Relaxed structures from a DFT study of these cases:
- bulk wurtzite Ga0.67Sc0.33N; ordered alloy with zigzag chains of the rarer cation, stress-free
- bulk rock-salt NbN; stress-free
- a shorted capacitor of wurtzite Ga0.67Sc0.33N (0001) between Nb-ended NbN(111) electrodes; 8 cation planes thick, ordered alloy with zigzag chains of the rarer cation, rock-salt NbN strained to fit the film, abrupt single-domain model

They can include metastable forms, forms that only their symmetry keeps from distorting, and reference structures, such as a clean host or a free molecule. Many lattices were held, and may come from another functional. Learned potentials proposed many of the starting structures, and made any amorphous part.

A periodic stack of film and electrode (16 Ga, 33 N, 12 Nb and 8 Sc atoms), relaxed in r2SCAN+rVV10 with its third lattice vector free:
69
Lattice="5.7246 0 0 -2.8623 4.9581 0 1.0284 -1.6406 30.0398" pbc="T T T"
Ga 2.887 1.685 0.012
Ga 0.014 3.288 0.014
N 2.927 1.753 1.963
N 0.068 3.226 1.963
N 5.656 0.01 2.086
Sc 1.957 0.01 2.585
Ga -0.953 1.69 2.588
Ga 1.91 3.289 2.592
N 4.694 1.76 4.54
N 1.832 3.213 4.542
N 1.98 0.007 4.711
Sc 5.653 0.008 5.149
Ga 2.864 1.702 5.187
Ga 0.001 3.269 5.188
N 2.937 1.773 7.13
N 0.075 3.198 7.13
N 5.628 0.007 7.281
Sc 1.968 0.007 7.679
Ga 4.76 1.7 7.785
Ga 1.898 3.271 7.786
N 4.691 1.778 9.733
N 1.828 3.202 9.733
N 2.01 0.011 9.791
Sc 5.688 0.011 10.241
Ga 2.856 1.678 10.362
Ga -0.008 3.303 10.364
N 5.652 0.014 12.349
N 2.909 1.738 12.322
N 0.046 3.246 12.323
Ga 4.772 1.671 12.903
Ga 1.91 3.313 12.901
Sc 1.914 0.014 12.967
N 4.735 1.722 14.852
N 1.873 3.271 14.851
N 1.938 0.019 15.155
Ga 2.898 1.753 15.481
Ga 0.036 3.243 15.48
Sc 5.617 0.018 15.683
N 3.064 1.837 17.399
N 0.202 3.164 17.399
Sc 2.144 0.021 17.826
N 5.73 0.022 17.869
Ga -0.92 1.816 18.28
Ga 1.942 3.184 18.282
Nb 0.127 0.02 20.178
Nb 2.888 1.621 20.514
Nb 0.019 3.366 20.515
N 4.064 0.017 21.477
N 0.937 1.561 21.484
N -1.923 3.431 21.469
Nb 2.074 0.016 22.584
Nb -0.915 1.744 22.581
Nb 1.949 3.236 22.564
N 0.062 0.045 23.832
N 2.926 1.64 23.935
N 0.134 3.313 23.932
Nb -1.838 3.381 25.072
Nb 3.983 0.011 25.195
Nb 1.003 1.584 25.2
N 2.049 -0.009 26.343
N -0.882 1.733 26.348
N 1.99 3.258 26.299
Nb 0.131 -0.089 27.31
Nb 3.009 1.72 27.34
Nb 0.03 3.324 27.377
N 0.012 0.145 29.415
N 2.873 1.55 29.406
N 0.205 3.325 29.491
Sc 6.72 -1.626 29.957
